Relaxed point defects in SrTiV2O8 (C2/m)

Each is one defect in a periodic cell, named by the atoms that it adds and removes. Nearby atoms may have rearranged, and its site needn't be the most stable one. Unless it was free, the lattice is the bulk crystal's, which may come from another functional.

Ti in place of one V atom (O64Sr8Ti9V15, charge -1), relaxed in r2SCAN:
96
Lattice="0 -11.2157 0 -8.3882 -5.6078 -7.0902 8.7478 -5.6078 -7.2555" pbc="T T T"
V 1.445 -19.543 -12.375
V 1.456 -13.914 -12.355
O 0.532 -15.418 -12.257
O 0.472 -18.09 -12.213
O 0.487 -9.788 -12.198
O 0.437 -12.52 -12.13
O 2.682 -19.498 -11.203
O -1.604 -16.703 -11.156
O 2.686 -13.918 -11.18
O -1.627 -11.097 -11.111
Ti 0.299 -16.717 -10.819
Ti 4.576 -13.992 -10.777
Ti 4.562 -8.406 -10.778
Ti -4.004 -13.994 -10.725
Ti 0.322 -11.108 -10.728
O 2.104 -11.113 -10.453
O 2.167 -16.716 -10.447
O -2.126 -13.893 -10.381
O -2.127 -8.305 -10.378
O 4.506 -18.033 -9.614
O 4.571 -12.552 -9.603
O -4.084 -15.554 -9.516
O -4.112 -9.946 -9.488
O 0.088 -18.091 -9.413
O 0.055 -15.395 -9.389
V 3.399 -16.733 -9.265
O 0.048 -12.48 -9.316
O 0.025 -9.788 -9.29
V -5.146 -16.903 -9.168
O 4.207 -15.18 -9.235
V -0.907 -13.932 -9.187
V -5.182 -11.294 -9.167
Ti 3.456 -11.117 -9.242
O 4.271 -9.443 -9.244
V -0.902 -8.301 -9.19
O -4.34 -7.251 -9.163
O -4.354 -12.849 -9.149
O 2.761 -17.077 -7.759
O 6.953 -14.091 -7.784
O 6.994 -8.632 -7.778
O -1.563 -13.985 -7.665
O 2.848 -11.507 -7.659
O -5.842 -10.981 -7.669
O -1.555 -8.169 -7.669
O -5.735 -16.585 -7.637
Sr 8.659 -11.22 -7.303
Sr 0.118 -16.792 -7.22
Sr 4.411 -13.591 -7.222
Sr 0.396 -11.2 -7.158
Sr 4.481 -7.981 -7.224
Sr -4.102 -14.427 -7.127
Sr -4.082 -8.814 -7.129
Sr -8.295 -5.655 -7.067
O 1.887 -14.169 -6.711
O 6.115 -11.437 -6.72
O -2.394 -10.961 -6.651
O 1.94 -8.637 -6.694
O 6.197 -5.85 -6.699
O -6.657 -13.938 -6.648
O -6.652 -8.168 -6.629
O -2.449 -5.376 -6.638
O 4.723 -15.171 -5.2
V 1.26 -14.121 -5.176
O -3.829 -12.85 -5.152
V 5.516 -11.12 -5.196
O 4.712 -9.555 -5.196
V 1.284 -8.508 -5.173
V 5.554 -5.518 -5.191
V -3.021 -11.296 -5.142
O -3.853 -7.258 -5.132
O 0.354 -7.014 -5.081
V -3.047 -5.7 -5.114
O 0.347 -12.631 -5.009
O 0.302 -9.931 -4.951
O 0.273 -4.34 -5.009
O 4.468 -6.865 -4.856
O 4.457 -12.47 -4.834
O -4.095 -9.971 -4.795
O -4.107 -4.359 -4.749
O 2.496 -14.149 -4
O -1.771 -11.329 -3.956
O 2.496 -8.505 -3.977
O -1.782 -5.738 -3.973
Ti 4.381 -14.026 -3.642
Ti 0.066 -11.323 -3.564
Ti 0.102 -5.733 -3.624
O -2.264 -8.597 -3.265
O 1.988 -5.72 -3.268
O -2.268 -2.896 -3.257
O 1.974 -11.323 -3.205
O -0.137 -7.046 -2.204
O -0.094 -4.346 -2.234
O -0.139 -12.648 -2.136
O -0.115 -9.969 -2.14
V -1.097 -8.521 -2.03
V -1.084 -2.916 -2.04

V in place of one O atom (O63Sr8Ti8V17, charge +1), loosely relaxed in r2SCAN:
96
Lattice="0 -11.2157 0 -8.3882 -5.6078 -7.0902 8.7478 -5.6078 -7.2555" pbc="T T T"
V 1.652 -19.435 -12.388
O 0.966 -12.297 -12.425
O 0.499 -18.091 -12.275
V 1.5 -14.002 -12.338
V 2.871 -11.51 -12.055
O 1.313 -9.951 -12.051
O 0.378 -15.306 -11.955
O -1.244 -11.059 -11.56
O 2.726 -13.474 -11.166
O 2.767 -19.148 -11.143
O -1.626 -16.864 -11.068
Ti 0.25 -16.856 -10.759
Ti 4.573 -13.92 -10.66
Ti -4.049 -8.462 -10.663
Ti 4.54 -19.46 -10.634
Ti -4.055 -14.119 -10.64
Ti 0.569 -11.231 -10.629
O 2.161 -16.625 -10.385
O -2.182 -8.303 -10.364
O -2.217 -14.255 -10.201
O 0.124 -12.89 -9.823
V 3.384 -11.099 -9.826
O 0.21 -18.35 -9.5
O 4.479 -18.018 -9.423
O 4.453 -12.486 -9.403
O -4.129 -9.961 -9.428
O -4.303 -15.571 -9.277
O -0.26 -10.012 -9.31
O 4.129 -9.523 -9.322
V 3.354 -16.66 -9.187
O 4.212 -15.114 -9.216
V -0.863 -14.158 -9.189
O -4.314 -12.857 -9.163
V -5.197 -11.338 -9.166
V -0.941 -8.419 -9.202
O -0.058 -15.705 -9.147
O 1.854 -11.207 -9.056
O -4.368 -7.261 -9.09
V -5.253 -16.978 -8.881
O 7.076 -14.295 -7.752
O 7.001 -8.732 -7.754
O 2.683 -16.894 -7.695
O -1.348 -13.67 -7.657
O -5.831 -11.101 -7.659
O -1.529 -8.137 -7.661
O -5.813 -16.836 -7.28
Sr 8.426 -16.549 -7.246
Sr 0.029 -11.539 -7.206
Sr 8.705 -10.921 -7.243
Sr 0.145 -6.037 -7.152
Sr -3.886 -14.202 -7.108
Sr 4.604 -13.729 -7.137
Sr -4.059 -8.837 -7.11
Sr 4.471 -8.071 -7.138
O 5.936 -5.853 -6.841
O 6.125 -11.515 -6.656
O 1.876 -8.314 -6.652
O -2.436 -16.394 -6.63
O -6.373 -13.815 -6.61
O 1.946 -13.764 -6.641
O -2.452 -10.89 -6.577
O -6.615 -8.736 -6.566
V 1.265 -14.12 -5.163
O -4.086 -7.033 -5.192
V 5.623 -5.58 -5.21
V 5.507 -11.226 -5.136
O 0.45 -10.132 -5.108
O 4.656 -9.685 -5.12
V 1.241 -8.563 -5.135
V -3.064 -5.561 -5.138
O 0.432 -4.468 -5.149
O 4.732 -4.063 -5.089
O -3.759 -12.77 -5.038
V -3.052 -11.177 -5.039
O 4.425 -12.565 -4.855
O 0.188 -12.774 -4.821
O 0.176 -7.197 -4.833
O -4.392 -4.413 -4.753
O -4.147 -9.84 -4.709
O 4.675 -6.982 -4.736
O 2.462 -14.17 -3.958
O 2.48 -8.558 -3.967
O -1.822 -5.602 -3.972
O -1.793 -11.145 -3.887
Ti 0.079 -11.313 -3.56
Ti 0.092 -5.657 -3.618
O 1.962 -5.78 -3.262
O -2.309 -8.349 -3.23
O -2.319 -2.899 -3.223
O 1.882 -11.419 -2.947
O -0.031 -9.74 -2.329
O -0.026 -4.174 -2.33
O -0.349 -12.478 -2.007
V -1.066 -8.385 -2.034
O -0.24 -6.848 -2.036
V -1.112 -2.845 -2.018

V in place of one O atom (O63Sr8Ti8V17, charge +3, atomic moments summing to 3.7 μB), loosely relaxed in r2SCAN:
96
Lattice="0 -11.2157 0 -8.3882 -5.6078 -7.0902 8.7478 -5.6078 -7.2555" pbc="T T T"
Sr 0.338 -16.592 -14.319
V 1.486 -13.982 -12.579
O 0.666 -12.408 -12.522
V 2.472 -11.401 -12.508
V 1.74 -19.521 -12.357
O 0.948 -9.898 -12.361
O 0.71 -18.099 -12.218
O 0.609 -15.32 -11.941
O 3.013 -13.372 -11.909
O -1.491 -11.045 -11.551
O -1.488 -16.847 -11.204
O 2.855 -19.662 -11.024
Ti 0.325 -16.882 -10.725
Ti 0.187 -11.215 -10.748
Ti -4.096 -8.437 -10.626
Ti -4.116 -14.178 -10.47
O 2.077 -11.223 -10.482
Ti 4.604 -19.18 -10.439
O 2.232 -16.727 -10.358
O -2.167 -8.361 -10.345
O -2.195 -14.207 -10.149
V 3.744 -10.734 -10.145
O 4.499 -12.321 -9.796
O 0.117 -12.729 -9.674
O 0.191 -18.331 -9.455
O -4.087 -9.989 -9.442
O 4.063 -14.918 -9.274
O -0.11 -10.042 -9.316
O 4.496 -17.867 -9.207
O 0.005 -15.658 -9.193
V -0.833 -14.129 -9.165
V -0.921 -8.447 -9.207
V 3.321 -16.499 -9.094
O -4.31 -15.586 -9.134
V -5.142 -11.36 -9.107
O 4.301 -9.432 -9.118
O -4.279 -12.894 -9.038
O -4.364 -7.265 -9.05
V -5.288 -17.014 -8.811
O 7.029 -14.214 -7.668
O 7.045 -8.721 -7.694
O -1.503 -8.25 -7.673
O 2.574 -16.609 -7.635
O -1.286 -13.744 -7.6
O -5.76 -11.061 -7.604
Sr 8.02 -16.587 -7.254
Sr 4.531 -13.639 -7.164
O -5.898 -5.757 -7.198
Sr -0.057 -11.546 -7.106
Sr -4.122 -8.905 -7.114
Sr 0.14 -5.977 -7.128
Sr -3.732 -14.203 -6.988
Sr 4.532 -8.194 -6.975
O -6.959 -8.746 -6.894
O 5.625 -5.865 -6.794
O 5.96 -11.416 -6.715
O 1.919 -13.561 -6.58
O -2.466 -11.002 -6.551
O 1.967 -8.395 -6.565
O -2.333 -5.193 -6.604
O -6.192 -13.834 -6.519
O -3.274 -7.437 -5.27
V 5.322 -5.563 -5.179
V 1.254 -14.043 -5.118
V 5.516 -11.209 -5.125
V 1.263 -8.569 -5.068
V -2.875 -5.784 -5.144
O 0.515 -4.429 -5.123
O 4.526 -4.015 -5.104
V -3.051 -11.195 -4.992
O 0.421 -10.117 -5.03
O 4.645 -9.7 -4.963
O -3.859 -12.763 -4.892
O 4.474 -12.558 -4.796
O 0.243 -7.165 -4.834
O 0.119 -12.762 -4.744
O -4.181 -9.917 -4.713
O -4.419 -4.899 -4.718
O 4.49 -6.968 -4.628
O 2.43 -14.067 -3.882
O -1.718 -5.547 -3.927
O -1.832 -11.133 -3.819
O 2.446 -8.605 -3.833
Ti -4.091 -8.286 -3.564
Ti 0.171 -5.634 -3.59
Ti 0.068 -11.279 -3.484
O 2.018 -5.791 -3.197
O -2.354 -2.89 -3.15
O -2.295 -8.45 -3.098
O 1.883 -11.422 -2.9
O -0.003 -4.166 -2.31
O -0.065 -9.778 -2.198
O -0.384 -12.475 -1.976
O -0.197 -6.854 -2.022
V -1.094 -2.854 -1.967
V -1.05 -8.372 -1.938

V in place of one O atom (O63Sr8Ti8V17, charge +5, atomic moments summing to 1.8 μB), loosely relaxed in r2SCAN:
96
Lattice="0 -11.2157 0 -8.3882 -5.6078 -7.0902 8.7478 -5.6078 -7.2555" pbc="T T T"
Sr 0.353 -16.585 -14.321
V 1.495 -13.99 -12.564
O 0.69 -12.408 -12.551
V 2.478 -11.429 -12.505
V 1.743 -19.514 -12.381
O 1.039 -9.972 -12.369
O 0.696 -18.119 -12.251
O 0.623 -15.315 -11.939
O 3.006 -13.256 -11.866
O -1.475 -11.011 -11.628
O -1.47 -16.838 -11.22
O 2.809 -19.585 -11.029
Ti 0.155 -11.184 -10.777
Ti 0.324 -16.905 -10.723
Ti -4.102 -8.427 -10.64
Ti 4.567 -19.172 -10.48
Ti -4.123 -14.142 -10.509
O 2.124 -11.171 -10.46
O 2.248 -16.743 -10.38
O -2.169 -8.346 -10.34
V 3.795 -10.859 -10.151
O -2.229 -14.268 -10.043
O 0.109 -12.727 -9.782
O 4.461 -12.31 -9.632
O 0.199 -18.333 -9.458
O -4.074 -9.964 -9.442
O 4.062 -14.916 -9.315
O -0.119 -10.045 -9.346
O 4.495 -17.897 -9.22
O 0.046 -15.66 -9.214
V -0.79 -14.135 -9.18
O 4.149 -9.538 -9.156
V -0.923 -8.439 -9.208
V 3.326 -16.514 -9.112
O -4.372 -15.584 -9.1
O -4.262 -12.859 -9.07
V -5.129 -11.331 -9.101
O -4.368 -7.218 -9.039
V -5.287 -17.001 -8.767
O 2.587 -16.621 -7.655
O 7.046 -14.208 -7.657
O 7.028 -8.705 -7.675
O -1.499 -8.254 -7.669
O -1.167 -13.726 -7.601
O -5.712 -11.049 -7.584
Sr 8 -16.61 -7.28
Sr -4.052 -8.9 -7.157
Sr -3.641 -14.123 -7.062
Sr 4.525 -13.637 -7.148
Sr 0.021 -11.523 -7.1
Sr 0.171 -5.974 -7.129
O -5.874 -5.763 -7.08
Sr 4.499 -8.214 -6.986
O -6.915 -8.752 -6.864
O 5.576 -5.845 -6.82
O 5.946 -11.408 -6.717
O -2.321 -16.377 -6.609
O 1.932 -13.596 -6.562
O -2.453 -11.042 -6.558
O -6.13 -13.836 -6.503
O 1.949 -8.384 -6.547
O -3.31 -7.412 -5.273
V -2.847 -5.776 -5.162
V 5.308 -5.556 -5.199
V 1.254 -14.042 -5.102
V 5.517 -11.204 -5.126
V 1.252 -8.563 -5.051
O 0.503 -4.427 -5.102
O 4.511 -4.019 -5.095
V -3.057 -11.206 -5.013
O 0.403 -10.108 -5.009
O 4.655 -9.688 -4.951
O -3.858 -12.773 -4.908
O 0.12 -12.748 -4.752
O 4.478 -12.555 -4.789
O 0.23 -7.155 -4.819
O -4.207 -9.893 -4.744
O 4.515 -6.985 -4.637
O -4.445 -4.945 -4.644
O 2.426 -14.051 -3.856
O -1.739 -5.572 -3.923
O -1.859 -11.136 -3.841
O 2.438 -8.601 -3.815
Ti -4.074 -8.385 -3.616
Ti 0.202 -5.635 -3.591
Ti 0.067 -11.293 -3.489
O 2.019 -5.763 -3.188
O -2.341 -8.392 -3.087
O -2.448 -2.986 -3.115
O 1.858 -11.422 -2.817
O -0.046 -4.178 -2.296
O -0.114 -9.781 -2.218
O -0.443 -12.495 -2.016
O -0.18 -6.865 -2.012
V -1.143 -2.879 -1.965
V -1.051 -8.359 -1.928

V in place of one O atom (O63Sr8Ti8V17, charge +4, atomic moments summing to 0.9 μB), loosely relaxed in r2SCAN:
96
Lattice="0 -11.2157 0 -8.3882 -5.6078 -7.0902 8.7478 -5.6078 -7.2555" pbc="T T T"
V 1.491 -13.979 -12.55
O 0.671 -12.412 -12.55
V 2.495 -11.411 -12.482
V 1.736 -19.507 -12.424
O 1.024 -9.952 -12.408
O 0.693 -18.102 -12.274
O 0.61 -15.308 -11.937
O 2.997 -13.275 -11.843
O -1.451 -11.01 -11.612
O -1.482 -16.846 -11.225
O 2.817 -19.559 -11.092
Ti 0.232 -11.21 -10.77
Ti 0.317 -16.913 -10.73
Ti 4.57 -19.187 -10.463
Ti -4.114 -14.143 -10.501
O 2.104 -11.16 -10.488
O 2.231 -16.745 -10.374
O -2.179 -8.352 -10.33
O -2.226 -14.267 -10.072
V 3.853 -10.866 -10.053
O 0.125 -12.766 -9.776
O 4.445 -12.404 -9.59
O 0.203 -18.356 -9.48
O -4.087 -9.974 -9.44
O 4.067 -14.95 -9.297
O -0.134 -10.065 -9.324
O 4.497 -17.884 -9.223
O 0.019 -15.683 -9.205
V -0.804 -14.146 -9.177
V -0.919 -8.464 -9.21
V 3.312 -16.527 -9.103
O -4.357 -15.59 -9.116
O -4.271 -12.87 -9.057
V -5.142 -11.343 -9.106
O 4.195 -9.421 -9.149
O -4.371 -7.231 -9.048
V -5.286 -17.006 -8.775
O 7.05 -14.197 -7.653
O 7.026 -8.724 -7.701
O -1.48 -8.257 -7.666
O 2.572 -16.636 -7.642
O -1.199 -13.723 -7.606
O -5.744 -11.051 -7.599
Sr 8.008 -16.592 -7.263
Sr 4.523 -13.658 -7.165
Sr 8.717 -10.956 -7.232
Sr -0.013 -11.526 -7.102
Sr -4.069 -8.885 -7.143
Sr 0.152 -5.995 -7.128
O -5.864 -5.761 -7.117
Sr -3.668 -14.163 -7.04
Sr 4.514 -8.199 -6.985
O -6.906 -8.747 -6.849
O 5.606 -5.853 -6.81
O 5.933 -11.404 -6.725
O -6.16 -13.833 -6.564
O 1.924 -13.565 -6.566
O -2.454 -11.007 -6.55
O -2.329 -5.18 -6.594
O 1.95 -8.374 -6.544
O -3.308 -7.424 -5.251
V 5.35 -5.56 -5.188
V 1.25 -14.04 -5.109
V 5.507 -11.206 -5.132
V -2.874 -5.773 -5.14
O 0.506 -4.429 -5.119
O 4.527 -4.024 -5.095
V -3.054 -11.204 -5.004
O 0.418 -10.112 -5.014
O 4.638 -9.696 -4.958
V 1.254 -8.559 -5.045
O -3.842 -12.77 -4.92
O 4.47 -12.561 -4.8
O 0.221 -7.162 -4.815
O 0.116 -12.753 -4.736
O -4.211 -9.901 -4.728
O -4.447 -4.947 -4.655
O 4.534 -6.985 -4.629
O 2.425 -14.061 -3.872
O -1.743 -5.552 -3.911
O -1.852 -11.126 -3.832
O 2.44 -8.594 -3.813
Ti -4.08 -8.372 -3.592
Ti 0.186 -5.621 -3.596
Ti 4.294 -2.835 -3.562
Ti 0.067 -11.282 -3.483
O 2.013 -5.778 -3.198
O -2.4 -2.92 -3.152
O -2.329 -8.41 -3.082
O 1.861 -11.422 -2.838
O -0.022 -4.152 -2.315
O -0.098 -9.763 -2.21
O -0.426 -12.471 -1.989
O -0.195 -6.842 -2.011
V -1.128 -2.853 -1.979
V -1.051 -8.347 -1.926
